Relaxed point defects in CaPbSn2O6 (Pmc21)

Each is one defect in a periodic cell, named by the atoms that it adds and removes. Nearby atoms may have rearranged, and its site needn't be the most stable one. Unless it was free, the lattice is the bulk crystal's, which may come from another functional.

O in place of one Pb atom (Ca8O49Pb7Sn16, charge +3, atomic moments summing to 0.8 μB), loosely relaxed in r2SCAN:
80
Lattice="0 11.2851 0 -8.0576 5.6425 -5.7057 -8.0576 5.6425 5.7057" pbc="T T T"
Ca -8.097 9.774 -5.401
Ca -8.046 15.44 -5.404
O -9.627 8.258 -4.072
O -6.48 8.27 -4.052
O -9.611 13.868 -4.051
O -6.509 13.874 -4.076
O -8.09 16.061 -3.052
O -8.041 10.452 -3.025
O -4.034 3.507 -2.855
O -4.039 9.451 -2.856
Sn -10.066 15.482 -2.866
O -12.086 9.5 -2.825
Sn -10.024 9.874 -2.845
Sn -6.049 9.889 -2.765
Sn -6.122 15.512 -2.85
O -12.113 14.688 -2.665
Ca -8.037 7.09 -2.629
Ca -8.056 12.774 -2.636
O -5.682 11.803 -1.878
O -10.492 11.682 -1.807
O -5.755 5.933 -1.7
O -10.442 17.117 -1.599
O -9.688 8.716 -1.191
O -6.59 8.707 -1.209
O -9.625 14.355 -1.181
O -6.534 14.434 -1.182
O -8.01 12.105 -0.256
Pb -3.999 4.325 -0.155
O -8.053 6.491 -0.197
Pb -12.087 9.945 -0.094
Sn -6.049 12.792 -0.082
Pb -12.049 15.504 -0.054
Sn -9.999 7.057 0.009
Sn -6.086 7.124 -0.01
Sn -1.966 7.116 -0.01
Sn -14.166 12.698 0.021
Sn -10.016 12.713 0
Sn -2.036 12.661 0.003
Sn -14.169 18.327 -0.016
O -4.047 13.193 0.147
O -12.089 13.019 0.181
Ca -8.115 9.797 0.288
O -4.723 10.186 0.344
Ca -8.104 15.459 0.269
O -12.082 18.767 0.348
O -4.024 7.389 0.361
O -5.637 10.911 1.063
O -13.872 10.987 1.137
O -10.284 10.99 1.139
O -5.655 5.489 1.265
O -2.388 5.495 1.263
O -2.423 11.124 1.299
O -13.655 16.792 1.293
O -10.494 16.795 1.308
O -9.655 13.923 1.634
O -6.518 13.854 1.62
O -9.603 8.23 1.655
O -6.523 8.2 1.682
Pb -4.042 6.86 2.531
Pb -12.09 18.199 2.546
O -7.991 10.432 2.622
Pb -12.085 12.722 2.673
Pb -3.95 12.668 2.676
O -8.074 16.067 2.669
Sn -6.091 15.49 2.845
Sn -6.08 9.748 2.948
Sn -9.983 9.853 2.873
Sn -10.078 15.523 2.946
Ca -8.087 7.089 3.114
Ca -8.091 12.75 3.088
O -5.634 6.034 3.907
O -10.481 17.39 3.861
O -10.349 11.546 4.011
O -5.685 11.478 4.017
O -9.649 8.729 4.546
O -9.539 14.327 4.482
O -6.456 14.339 4.497
O -6.586 8.672 4.571
O -8.1 6.441 5.459
O -8.058 12.106 5.505

O in place of one Pb atom (Ca8O49Pb7Sn16, charge +1, atomic moments summing to 0.8 μB), loosely relaxed in r2SCAN:
80
Lattice="0 11.2851 0 -8.0576 5.6425 -5.7057 -8.0576 5.6425 5.7057" pbc="T T T"
Ca -8.057 9.807 -5.387
Ca -8.055 15.451 -5.41
O -9.665 8.254 -4.082
O -6.483 13.895 -4.08
O -6.493 8.231 -4.008
O -9.601 13.858 -4.039
O -8.075 16.062 -3.053
O -8.123 10.418 -3.023
Sn -10.059 15.471 -2.855
O -12.09 9.441 -2.792
Sn -10.067 9.864 -2.832
Sn -6.092 9.901 -2.783
Sn -6.106 15.55 -2.848
O -12.112 14.673 -2.661
Ca -8.071 7.093 -2.591
Ca -8.036 12.752 -2.62
O -10.532 11.689 -1.797
O -5.935 11.691 -1.812
O -5.765 5.952 -1.67
O -10.347 17.165 -1.683
O -9.68 8.704 -1.189
O -6.58 8.718 -1.206
O -9.588 14.339 -1.198
O -6.499 14.435 -1.186
Pb -3.994 4.288 -0.219
O -8.041 6.526 -0.179
O -8.064 12.135 -0.196
Sn -6.081 12.76 -0.084
O -4.047 13.12 -0.112
Sn -10.029 7.037 0.028
Sn -6.081 7.14 -0.007
Sn -1.975 7.133 -0.008
Pb -12.09 9.865 -0.019
Sn -2.011 12.623 0.016
Sn -14.142 12.718 0.031
Sn -10.046 12.735 0.006
Sn -14.149 18.31 0.004
O -12.09 18.661 0.047
Pb -12.071 15.564 0.072
O -12.092 13.096 0.218
O -4.024 7.431 0.332
Ca -8.134 9.803 0.273
Ca -8.133 15.486 0.275
O -4.7 10.182 0.363
O -5.644 10.895 1.069
O -13.873 11.012 1.13
O -10.278 11.015 1.128
O -13.954 16.607 1.13
O -10.226 16.629 1.164
O -5.593 5.519 1.293
O -2.451 5.523 1.29
O -2.384 11.054 1.263
O -9.626 8.257 1.642
O -6.471 13.842 1.615
O -6.519 8.19 1.701
O -9.633 13.891 1.667
Pb -4.047 6.874 2.519
O -8.002 10.43 2.611
Pb -3.957 12.625 2.732
Pb -12.088 12.725 2.708
O -12.097 15.198 2.741
O -7.997 16.038 2.664
O -12.087 9.528 2.823
Pb -12.072 18.303 2.824
Sn -9.996 9.893 2.872
Sn -10.038 15.527 2.928
Sn -6.055 15.483 2.862
Sn -6.083 9.745 2.954
Ca -8.118 7.068 3.139
Ca -8.066 12.756 3.121
O -5.601 6.041 3.92
O -5.763 11.514 3.94
O -10.209 17.273 3.94
O -10.341 11.562 4.041
O -9.679 8.73 4.537
O -9.548 14.326 4.476
O -6.471 14.332 4.502
O -6.608 8.666 4.564
O -8.049 6.477 5.523
O -8.077 12.141 5.517

O in place of one Pb atom (Ca8O49Pb7Sn16, charge -1, atomic moments summing to 0.9 μB), loosely relaxed in r2SCAN:
80
Lattice="0 11.2851 0 -8.0576 5.6425 -5.7057 -8.0576 5.6425 5.7057" pbc="T T T"
Ca -7.999 15.409 -5.46
Ca -8.075 9.833 -5.392
O -9.632 13.873 -4.081
O -6.518 13.895 -4.096
O -9.641 8.206 -4.04
O -6.465 8.216 -4.032
O -8.113 16.054 -3.099
O -8.057 10.38 -3.037
Sn -10.074 15.481 -2.865
Sn -6.115 15.535 -2.87
Pb -4.025 7.055 -2.788
Sn -10.016 9.855 -2.846
Sn -6.059 9.9 -2.792
Ca -8.024 7.092 -2.589
Ca -8.075 12.727 -2.627
O -12.074 14.936 -2.578
O -5.922 11.78 -1.964
O -5.902 5.966 -1.769
O -10.302 11.561 -1.727
O -10.391 17.185 -1.652
O -13.666 17.111 -1.574
O -9.666 8.703 -1.185
O -6.584 8.675 -1.248
O -9.589 14.324 -1.215
O -6.53 14.43 -1.233
O -8.056 6.542 -0.19
O -4.015 7.294 -0.222
O -8.032 12.162 -0.188
Sn -6.068 12.77 -0.151
Pb -4.007 4.347 -0.104
Pb -12.043 9.941 -0.058
Sn -10.015 7.067 0.038
Sn -6.062 7.112 -0.002
Sn -1.969 7.089 -0.017
Sn -2.018 12.635 0.025
Sn -10.013 12.696 0.016
O -12.083 12.962 -0.007
O -4.047 13.175 0.035
Pb -12.045 15.51 0.047
Sn -14.116 18.318 0.022
Sn -14.155 12.652 0.055
O -12.06 18.757 0.159
Ca -8.048 9.823 0.274
Ca -8.076 15.495 0.286
O -5.685 10.783 0.37
O -5.827 5.365 1.115
O -2.206 5.358 1.126
O -13.905 10.926 1.092
O -10.198 10.954 1.117
O -13.893 16.594 1.124
O -10.27 16.67 1.193
O -2.512 11.15 1.342
O -9.641 13.895 1.641
O -6.509 13.874 1.558
O -9.573 8.23 1.676
O -6.455 8.21 1.689
O -5.597 11.242 1.714
Pb -4.026 6.949 2.734
O -7.96 10.379 2.679
Pb -3.93 12.578 2.706
O -8.053 16.014 2.675
Pb -12.027 18.318 2.747
O -4.021 3.78 2.759
O -12.077 9.539 2.803
O -12.084 15.164 2.813
Sn -6.085 15.479 2.825
Sn -9.971 9.866 2.877
Sn -10.049 15.509 2.933
Sn -6.038 9.73 3.028
Ca -8.047 12.731 3.087
Ca -8.077 7.036 3.172
O -10.193 11.58 3.948
O -5.817 5.903 3.986
O -10.238 17.248 3.976
O -6.444 14.277 4.447
O -9.652 8.69 4.534
O -9.521 14.303 4.469
O -6.598 8.603 4.577
O -8.034 12.162 5.506
O -8.092 6.455 5.583

O in place of one Pb atom (Ca8O49Pb7Sn16, charge -3, atomic moments summing to 0.9 μB), loosely relaxed in r2SCAN:
80
Lattice="0 11.2851 0 -8.0576 5.6425 -5.7057 -8.0576 5.6425 5.7057" pbc="T T T"
Ca -8.047 9.869 -5.361
Ca -8.016 15.508 -5.403
O -9.624 8.245 -4.039
O -6.428 8.21 -3.987
O -9.593 13.874 -4.004
O -6.51 13.888 -4.039
O -8.049 16.069 -3.015
O -8.034 10.35 -2.948
Sn -10.023 9.882 -2.821
Pb -4.03 12.605 -2.84
Sn -10.043 15.527 -2.85
Sn -6.089 15.522 -2.808
Sn -6.003 9.825 -2.694
O -12.089 15.149 -2.696
Ca -8.084 7.109 -2.562
Ca -8.026 12.702 -2.544
O -5.761 5.951 -1.689
O -10.266 11.587 -1.696
O -5.887 11.626 -1.738
O -10.292 17.252 -1.716
O -4.062 8.839 -1.575
O -6.741 8.66 -1.185
O -6.486 14.342 -1.182
O -9.612 14.358 -1.184
O -9.736 8.726 -1.141
O -14.451 20.007 -1.146
O -8.036 6.533 -0.209
O -8.057 12.2 -0.146
O -12.084 13.101 -0.098
Pb -4.03 4.42 0.003
Sn -10.005 7.04 0.045
Sn -6.071 7.138 0.027
Sn -1.994 7.139 0.028
Pb -12.083 9.862 -0.034
Sn -14.141 12.722 0.034
Sn -10.033 12.723 0.034
Sn -6.052 12.669 0.034
Sn -2.006 12.672 0.033
O -4.027 13.144 -0.048
Pb -12.089 15.636 0.002
Sn -14.167 18.324 0.044
O -12.084 18.655 0.138
O -4.031 7.176 0.25
Ca -8.104 9.873 0.309
Ca -8.069 15.505 0.342
O -5.928 5.358 1.146
O -2.13 5.362 1.15
O -13.917 10.975 1.119
O -10.257 10.978 1.123
O -14.065 16.608 1.119
O -10.101 16.611 1.12
O -5.797 11.046 1.204
O -2.276 11.06 1.217
O -6.523 8.224 1.706
O -9.604 8.25 1.67
O -9.681 13.86 1.715
O -6.49 13.881 1.666
O -12.081 15.645 2.365
O -8.066 10.431 2.697
Pb -4.025 12.549 2.66
O -4.03 3.909 2.788
Pb -4.031 7.08 2.837
O -12.088 9.544 2.784
Pb -12.09 12.637 2.782
O -8.074 15.99 2.758
Sn -10.028 9.881 2.901
Sn -6.075 9.885 2.855
Sn -6.088 15.522 2.884
Sn -10.105 15.478 2.996
Ca -8.034 12.758 3.149
Ca -8.085 7.057 3.162
O -5.85 5.949 4.009
O -10.359 11.59 4.018
O -5.823 11.612 3.99
O -10.227 17.268 3.966
O -9.634 8.703 4.529
O -6.511 8.715 4.523
O -9.408 14.309 4.517
O -8.085 12.183 5.499
O -8.062 6.554 5.563

O in place of one Sn atom (Ca8O49Pb8Sn15, charge +2), loosely relaxed in r2SCAN:
80
Lattice="0 11.2851 0 -8.0576 5.6425 -5.7057 -8.0576 5.6425 5.7057" pbc="T T T"
Ca -8.182 15.402 -5.432
Ca -7.906 9.841 -5.278
O -6.444 13.919 -4.156
O -9.579 8.289 -4.087
O -6.442 8.083 -4.046
O -9.645 13.937 -4.045
O -7.943 16.079 -3.082
O -8.065 10.7 -3.042
Pb -12.021 12.731 -2.883
Sn -5.993 15.479 -2.864
O -4.004 3.649 -2.835
Sn -10.079 9.882 -2.8
Sn -9.984 15.583 -2.809
Pb -4.808 7.403 -2.735
O -12.075 9.398 -2.722
Ca -8.057 12.974 -2.588
Ca -8.073 7.174 -2.539
O -12.068 15.384 -2.247
O -6.976 10.388 -2.085
O -6.144 11.57 -1.907
O -10.099 17.358 -1.826
O -2.56 5.96 -1.707
O -13.701 11.518 -1.588
O -10.45 11.521 -1.584
O -5.566 5.755 -1.527
O -6.18 8.333 -1.239
O -9.483 8.733 -1.214
O -9.569 14.334 -1.229
O -6.464 14.301 -1.242
O -14.405 14.44 -1.048
Pb -4.129 9.92 -0.365
O -4.061 12.879 -0.261
O -8.049 12.162 -0.181
O -12.045 18.681 -0.193
Pb -3.942 4.245 -0.106
O -8.025 6.464 -0.058
Sn -14.134 18.385 -0.102
Sn -10.009 7.04 -0.028
Sn -1.995 7.063 0
Pb -12.004 9.912 -0.049
Sn -14.186 12.646 0.002
Sn -6.102 12.684 0.037
Sn -1.979 12.664 -0.012
Sn -9.985 12.711 0.065
O -12.03 13.307 0.077
Pb -12.246 15.421 0.107
Sn -6.065 7.006 0.226
O -3.988 7.564 0.216
Ca -8.018 15.41 0.22
Ca -8.041 9.861 0.296
O -10.471 16.475 0.942
O -13.753 16.622 0.864
O -5.808 10.873 1.064
O -2.315 10.948 1.105
O -10.251 10.966 1.118
O -2.257 5.418 1.244
O -5.546 5.408 1.305
O -13.449 11.283 1.433
O -9.726 8.176 1.644
O -9.381 13.891 1.585
O -6.408 13.896 1.628
O -6.478 8.223 1.817
O -11.902 14.869 2.559
O -8 16.119 2.553
O -8.101 10.38 2.694
Pb -12.116 18.193 2.709
Pb -3.999 12.625 2.76
Sn -9.914 15.424 2.808
Sn -10.085 9.911 2.884
Sn -6.112 9.917 2.926
Sn -6.058 15.512 2.894
Ca -8.18 7.116 3.089
Ca -8.038 12.721 3.109
O -5.946 11.748 3.802
O -10.265 17.164 3.859
O -9.601 8.686 4.51
O -9.613 14.319 4.483
O -6.585 14.399 4.495
O -8.065 6.432 5.456
O -8.084 12.148 5.518

O in place of one Sn atom (Ca8O49Pb8Sn15, charge +4), loosely relaxed in r2SCAN:
80
Lattice="0 11.2851 0 -8.0576 5.6425 -5.7057 -8.0576 5.6425 5.7057" pbc="T T T"
Ca -8.043 15.481 -5.419
Ca -7.89 9.822 -5.322
O -9.532 8.29 -4.073
O -6.51 13.793 -4.099
O -9.701 13.917 -4.043
O -6.255 7.841 -3.891
O -8.049 10.711 -3.066
O -7.975 16.049 -3.03
Sn -5.987 15.412 -2.905
Sn -9.984 15.59 -2.867
Sn -10.032 9.865 -2.826
O -4.021 3.586 -2.719
Ca -8.098 12.977 -2.578
Ca -7.977 7.143 -2.524
Pb -4.627 7.521 -2.458
O -12.06 9.397 -2.505
O -12.136 15.288 -2.454
O -6.961 10.392 -2.112
O -6.172 11.593 -1.888
O -5.621 5.78 -1.674
O -13.525 11.463 -1.552
O -10.49 17.168 -1.572
O -10.577 11.436 -1.537
O -9.442 8.692 -1.258
O -6.533 14.318 -1.222
O -9.802 14.421 -1.157
O -6.244 8.377 -1.132
O -14.446 20.123 -1.126
Pb -12.138 9.982 -0.297
Pb -3.92 4.209 -0.226
O -8.061 6.407 -0.156
Pb -4.101 9.973 -0.231
O -8.15 12.172 -0.194
Pb -11.89 15.542 -0.224
O -4.083 12.905 -0.143
Sn -14.124 18.371 -0.09
Sn -1.943 1.427 -0.015
Sn -9.989 7.118 0.015
Sn -1.938 7.053 -0.043
O -3.972 7.487 -0.044
Sn -14.087 12.682 0.012
Sn -6.162 12.709 0.03
O -12.024 19.106 0.003
Sn -10.082 12.68 0.104
O -12.051 13.394 0.121
Sn -6.13 6.96 0.226
Ca -7.936 9.806 0.212
Ca -8.095 15.4 0.232
O -13.443 16.622 0.726
O -13.634 10.827 1.028
O -10.589 10.863 1.017
O -5.881 10.935 1.079
O -10.446 16.58 1.082
O -2.28 11.056 1.176
O -5.529 5.389 1.287
O -2.264 5.436 1.251
O -9.589 8.214 1.648
O -9.472 13.891 1.611
O -6.447 13.894 1.66
O -6.455 8.196 1.809
O -8.161 10.426 2.589
Pb -4.052 12.612 2.635
O -7.984 16.165 2.58
Pb -3.936 7.067 2.682
Pb -12.155 18.038 2.696
Sn -10.123 9.873 2.815
Sn -6.185 9.914 2.916
Sn -9.879 15.455 2.892
Sn -6.082 15.517 2.862
O -11.868 15.042 2.963
Ca -8.06 12.702 3.091
Ca -8.14 7.187 3.17
O -5.903 11.759 3.792
O -10.568 11.643 3.874
O -10.238 17.201 3.947
O -9.637 8.766 4.539
O -9.418 14.303 4.503
O -6.477 8.727 4.58
O -8.001 6.509 5.501
O -8.04 12.08 5.491

O in place of one Sn atom (Ca8O49Pb8Sn15, charge -2), loosely relaxed in r2SCAN:
80
Lattice="0 11.2851 0 -8.0576 5.6425 -5.7057 -8.0576 5.6425 5.7057" pbc="T T T"
Ca -8.096 15.44 -5.403
Ca -7.879 9.835 -5.327
O -6.146 8.194 -4.325
O -9.43 8.266 -4.056
O -9.612 13.861 -4.072
O -6.478 13.894 -4.04
O -8.057 16.028 -3.08
O -4.043 3.867 -2.849
Sn -6.082 4.26 -2.85
Sn -10.053 9.799 -2.821
Pb -11.965 12.697 -2.818
Sn -10.051 15.493 -2.843
O -12.086 15.107 -2.742
Ca -8.081 7.003 -2.605
O -7.938 10.213 -2.453
Ca -7.856 12.614 -2.545
O -6.938 9.172 -2.38
O -5.915 6.093 -1.816
O -10.059 11.55 -1.782
O -10.203 17.22 -1.745
O -5.681 11.715 -1.522
O -9.535 14.299 -1.266
O -9.708 8.657 -1.17
O -6.445 14.461 -1.151
O -6.531 8.94 -0.952
Pb -4.244 10.024 -0.405
O -12.016 12.816 -0.323
O -8.057 6.544 -0.195
Pb -3.921 4.31 -0.113
O -4.05 7.39 -0.113
O -8.002 12.23 -0.107
Sn -14.148 12.6 -0.122
O -12.102 18.713 -0.118
Sn -1.956 1.417 0.027
Sn -6.087 6.996 0.05
Sn -1.976 7.066 -0.006
Pb -12.052 9.915 -0.049
Sn -9.981 12.725 -0.019
Sn -10.061 18.301 0.022
Sn -14.171 18.393 -0.04
Sn -6.036 12.806 0.094
O -3.957 13.256 0.202
Ca -8.213 9.92 0.292
Ca -8.111 15.49 0.252
Pb -12.447 15.403 0.483
O -5.836 5.262 1.053
O -13.872 10.939 1.079
O -10.271 11.012 1.124
O -10.282 16.645 1.14
O -2 5.301 1.161
O -2.287 11.03 1.171
O -5.7 11.083 1.219
O -14.046 16.826 1.196
O -6.468 8.24 1.6
O -9.64 8.261 1.625
O -9.591 13.894 1.611
O -6.529 13.882 1.72
O -8.059 10.384 2.618
O -8.046 16.107 2.629
Pb -12.188 12.801 2.721
Pb -12.271 18.11 2.703
O -4.023 3.91 2.814
Sn -6.065 9.871 2.847
Pb -4.024 12.565 2.845
O -11.951 15.18 2.835
Sn -6.087 15.527 2.836
Sn -10.046 9.875 2.877
Sn -9.968 15.533 2.88
Ca -8.093 7.157 3.094
Ca -8.102 12.689 3.103
O -5.864 5.988 3.832
O -5.894 11.611 3.944
O -10.31 11.583 3.974
O -10.37 17.239 4.018
O -6.563 8.664 4.404
O -9.608 8.722 4.528
O -9.559 14.333 4.484
O -6.472 14.429 4.522
O -8.076 6.455 5.459
O -8.075 12.199 5.457

O in place of one Sn atom (Ca8O49Pb8Sn15, charge -4), loosely relaxed in r2SCAN:
80
Lattice="0 11.2851 0 -8.0576 5.6425 -5.7057 -8.0576 5.6425 5.7057" pbc="T T T"
Ca -8.092 15.483 -5.399
Ca -7.596 9.743 -4.993
O -6.294 7.995 -4.098
O -9.501 8.287 -4.064
O -6.454 13.87 -4.062
O -9.572 13.855 -4.043
O -8.439 10.8 -3.216
O -8.006 16.046 -3.05
Pb -4.296 7.338 -2.956
Sn -6.039 4.248 -2.864
Sn -10.185 9.84 -2.854
Sn -9.999 15.54 -2.87
Pb -12.046 18.143 -2.855
O -12.146 9.321 -2.789
O -12.064 15.264 -2.741
Ca -7.866 7.353 -2.497
O -7.583 9.841 -2.457
Ca -7.89 12.856 -2.515
O -5.779 5.902 -1.687
O -10.149 17.233 -1.742
O -10.493 11.428 -1.552
O -5.735 11.707 -1.559
O -9.592 14.291 -1.263
O -9.676 8.69 -1.211
O -6.46 14.415 -1.168
O -14.482 14.353 -1.149
O -6.258 8.584 -0.993
Pb -4.394 9.911 -0.512
Pb -3.976 4.293 -0.252
O -8.043 12.219 -0.213
O -12.068 18.606 -0.219
O -8.009 6.537 -0.15
Sn -14.116 12.597 -0.061
Sn -14.173 18.363 -0.054
Sn -1.953 1.409 0.027
Sn -10 7.042 -0.004
Sn -1.97 7.029 0.013
O -3.982 7.442 0.048
Pb -11.981 9.884 0.021
Ca -7.962 9.896 0.002
Sn -10.011 12.699 0.031
Sn -6.029 6.975 0.128
Sn -6.037 12.763 0.091
O -12.044 13.025 0.102
O -3.974 13.174 0.2
Pb -12.136 15.537 0.193
Ca -8.078 15.49 0.245
O -5.746 5.234 1.123
O -13.875 10.888 1.056
O -5.858 10.939 1.109
O -2.176 10.985 1.111
O -10.155 16.618 1.084
O -13.837 16.785 1.11
O -10.239 11.009 1.163
O -2.59 5.464 1.261
O -9.619 8.234 1.602
O -9.523 13.907 1.617
O -6.564 13.852 1.698
O -6.361 8.067 1.844
O -8.046 10.316 2.589
O -12.071 9.455 2.745
O -11.906 15.315 2.693
O -7.987 16.123 2.655
Pb -12.283 17.986 2.669
Pb -3.945 7.107 2.765
Sn -6.082 9.842 2.869
Sn -10.021 9.853 2.858
Sn -9.915 15.528 2.889
Sn -6.068 15.476 2.878
Ca -8.143 7.159 3.132
Ca -8.122 12.628 3.133
O -5.959 11.632 3.885
O -5.679 5.882 3.963
O -10.303 11.529 4.007
O -10.263 17.256 3.963
O -9.617 8.683 4.5
O -9.536 14.295 4.479
O -6.568 14.356 4.513
O -8.039 6.481 5.42
O -8.086 12.093 5.539

O in place of one Sn atom (Ca8O49Pb8Sn15, charge -6), loosely relaxed in r2SCAN:
80
Lattice="0 11.2851 0 -8.0576 5.6425 -5.7057 -8.0576 5.6425 5.7057" pbc="T T T"
Ca -8.077 15.498 -5.466
Ca -7.771 9.837 -5.089
O -6.468 8.02 -4.189
O -9.506 8.243 -4.165
O -9.541 13.873 -4.112
O -6.528 13.87 -4.122
O -8.03 16.078 -3.11
Pb -4.331 12.193 -3.048
Pb -4.577 7.438 -2.901
Sn -10.098 9.852 -2.941
O -8.181 10.364 -2.861
Sn -10.014 15.512 -2.93
Sn -6.049 15.493 -2.922
O -12.085 15.143 -2.838
Ca -7.951 7.184 -2.58
Ca -7.941 12.613 -2.588
O -5.77 5.738 -1.659
O -10.21 17.126 -1.713
O -13.562 11.36 -1.584
O -6.124 8.28 -1.516
O -10.298 11.405 -1.539
O -5.891 11.578 -1.517
O -9.674 8.56 -1.369
O -9.592 14.295 -1.312
O -6.52 14.343 -1.273
O -14.374 14.533 -1.079
Pb -4.52 9.946 -0.431
Pb -4.054 4.455 -0.295
Ca -8.27 10.043 -0.285
O -8.036 6.617 -0.158
Sn -14.173 12.659 -0.152
Sn -1.989 1.441 -0.057
Sn -1.981 7.072 -0.05
O -8.048 12.3 -0.135
O -12.078 13.117 -0.082
Pb -12.279 15.581 -0.058
Sn -14.168 18.364 -0.094
O -12.09 18.649 -0.127
Sn -10.053 7.057 -0.039
Pb -12.044 9.949 -0.033
Sn -10.049 12.774 0.015
Sn -6.037 12.834 0.045
O -3.982 13.249 -0.003
Sn -6.134 7.215 0.232
O -4.018 7.41 0.167
Ca -8.052 15.549 0.193
O -6.432 9.286 0.681
O -5.831 5.293 1.038
O -13.91 10.932 1.028
O -2.279 5.405 1.118
O -2.188 11.02 1.076
O -10.267 11.072 1.118
O -10.117 16.7 1.117
O -13.929 16.78 1.104
O -5.487 11.415 1.382
O -9.618 8.361 1.478
O -9.517 13.961 1.58
O -6.57 13.977 1.627
O -6.264 7.586 2.34
O -8.063 10.432 2.631
O -12.071 9.457 2.68
Sn -6.146 9.78 2.683
O -11.963 15.403 2.67
O -8.008 16.106 2.685
O -4.039 3.827 2.754
Sn -6.052 4.267 2.814
Pb -3.962 7.075 2.78
Sn -10.047 9.92 2.811
Pb -4.013 12.563 2.772
Sn -9.973 15.523 2.838
Ca -8.38 7.088 2.985
Ca -8.06 12.702 3.063
O -5.827 11.554 3.935
O -10.313 17.254 3.928
O -10.356 11.586 3.965
O -9.571 8.692 4.395
O -9.549 14.325 4.443
O -6.531 14.338 4.429
O -8.061 6.474 5.271
O -8.082 12.146 5.462

O in place of one Sn atom (Ca8O49Pb8Sn15, charge +1, atomic moments summing to 0.9 μB), loosely relaxed in r2SCAN:
80
Lattice="0 11.2851 0 -8.0576 5.6425 -5.7057 -8.0576 5.6425 5.7057" pbc="T T T"
Ca -8.149 15.412 -5.408
Ca -7.903 9.824 -5.284
O -6.456 8.076 -4.062
O -9.587 8.285 -4.086
O -6.448 13.88 -4.131
O -9.636 13.945 -4.042
O -8.079 10.701 -3.054
O -7.977 16.047 -3.047
Pb -12.029 12.732 -2.885
Sn -6.009 15.477 -2.859
Pb -4.715 7.463 -2.763
Sn -10.089 9.877 -2.79
Sn -10.001 15.587 -2.803
O -12.078 9.378 -2.713
Ca -8.07 12.97 -2.578
Ca -8.025 7.163 -2.538
O -12.07 15.393 -2.22
O -6.993 10.383 -2.096
O -6.162 11.563 -1.904
O -10.098 17.383 -1.849
O -2.461 5.844 -1.593
O -13.709 11.539 -1.621
O -10.453 11.52 -1.571
O -5.631 5.716 -1.509
O -6.177 8.377 -1.199
O -9.453 8.735 -1.224
O -9.583 14.326 -1.222
O -6.484 14.273 -1.247
O -14.457 14.403 -1.081
Pb -4.161 9.896 -0.385
O -4.074 12.855 -0.302
O -8.057 12.15 -0.158
O -12.044 18.662 -0.181
Pb -3.926 4.283 -0.137
O -8.019 6.479 -0.066
Sn -14.131 18.385 -0.101
Sn -9.999 7.06 -0.044
Sn -1.974 7.064 0.02
Pb -12.023 9.909 -0.009
Sn -14.206 12.631 0
Sn -6.108 12.684 0.043
Sn -1.983 12.656 -0.014
Sn -9.993 12.706 0.075
O -12.042 13.315 0.099
Sn -6.05 6.992 0.199
O -3.969 7.55 0.213
Pb -12.199 15.447 0.18
Ca -8.027 15.427 0.205
Ca -8.001 9.833 0.287
O -13.781 16.606 0.83
O -10.38 16.493 0.879
O -5.799 10.875 1.067
O -2.328 10.946 1.107
O -10.282 10.998 1.164
O -5.526 5.415 1.312
O -2.27 5.432 1.28
O -13.639 11.113 1.281
O -9.688 8.196 1.627
O -9.415 13.9 1.598
O -6.425 13.898 1.631
O -6.444 8.22 1.807
O -11.91 15.145 2.54
O -7.988 16.131 2.542
O -8.085 10.373 2.673
Pb -3.999 12.616 2.749
Pb -12.132 18.178 2.738
O -12.061 9.303 2.846
Sn -9.903 15.465 2.812
Sn -10.064 9.889 2.887
Sn -6.1 9.912 2.938
Sn -6.05 15.513 2.892
Ca -8.145 7.135 3.103
Ca -8.055 12.713 3.112
O -5.957 11.759 3.792
O -10.237 17.209 3.847
O -9.593 8.667 4.509
O -9.606 14.316 4.473
O -6.579 14.404 4.5
O -8.083 6.42 5.453
O -8.07 12.153 5.532

O in place of one Sn atom (Ca8O49Pb8Sn15, charge -1, atomic moments summing to 0.9 μB), loosely relaxed in r2SCAN:
80
Lattice="0 11.2851 0 -8.0576 5.6425 -5.7057 -8.0576 5.6425 5.7057" pbc="T T T"
Ca -7.927 9.83 -5.374
Ca -8.107 15.438 -5.407
O -6.142 8.225 -4.339
O -9.432 8.267 -4.068
O -9.628 13.863 -4.057
O -6.462 13.86 -4.04
O -8.057 16.024 -3.093
Sn -6.089 15.535 -2.852
O -4.041 3.876 -2.839
Sn -10.059 9.8 -2.821
Pb -11.971 12.727 -2.834
Sn -10.054 15.507 -2.83
Ca -8.08 7.011 -2.606
O -12.083 15.128 -2.649
O -7.945 10.239 -2.481
Ca -7.907 12.66 -2.528
O -6.955 9.192 -2.392
O -5.932 6.079 -1.807
O -10.124 11.554 -1.755
O -10.188 17.243 -1.762
O -5.667 11.714 -1.539
O -9.511 14.298 -1.269
O -9.703 8.664 -1.168
O -6.443 14.447 -1.16
O -6.55 8.943 -0.968
Pb -4.272 10.03 -0.444
O -12.02 13.007 -0.275
O -8.067 6.534 -0.175
O -4.048 7.393 -0.159
Pb -3.924 4.302 -0.105
Pb -12.044 9.896 -0.078
O -8 12.224 -0.117
Sn -14.162 12.591 -0.112
Sn -14.152 18.398 -0.064
O -12.101 18.747 -0.117
Sn -1.959 1.404 0.026
Sn -1.965 7.068 0.006
Sn -9.971 12.733 -0.011
Sn -10.073 18.29 0.009
Sn -6.093 6.997 0.053
Sn -6.034 12.792 0.087
O -3.955 13.245 0.186
Ca -8.092 15.48 0.237
Ca -8.215 9.923 0.29
Pb -12.497 15.303 0.63
O -5.817 5.275 1.066
O -13.858 10.936 1.083
O -10.288 11.024 1.136
O -10.378 16.582 1.086
O -13.996 16.78 1.128
O -2.008 5.313 1.17
O -2.301 11.013 1.16
O -5.7 11.065 1.208
O -9.651 8.238 1.624
O -6.447 8.241 1.61
O -9.578 13.895 1.62
O -6.522 13.887 1.707
O -8.058 10.368 2.617
O -8.048 16.137 2.601
Pb -12.241 18.181 2.71
O -4.028 3.894 2.826
Pb -4.019 12.573 2.819
Pb -12.136 12.699 2.805
O -11.946 15.141 2.836
Sn -6.086 15.53 2.832
Sn -10.039 9.861 2.873
Sn -6.055 9.883 2.858
Sn -9.951 15.526 2.875
Ca -8.075 7.173 3.092
Ca -8.083 12.682 3.1
O -5.815 5.981 3.856
O -5.903 11.639 3.92
O -10.282 11.569 3.989
O -10.373 17.23 3.999
O -6.542 8.671 4.42
O -9.606 8.708 4.523
O -9.549 14.32 4.478
O -6.482 14.442 4.521
O -8.08 6.449 5.454
O -8.059 12.196 5.493
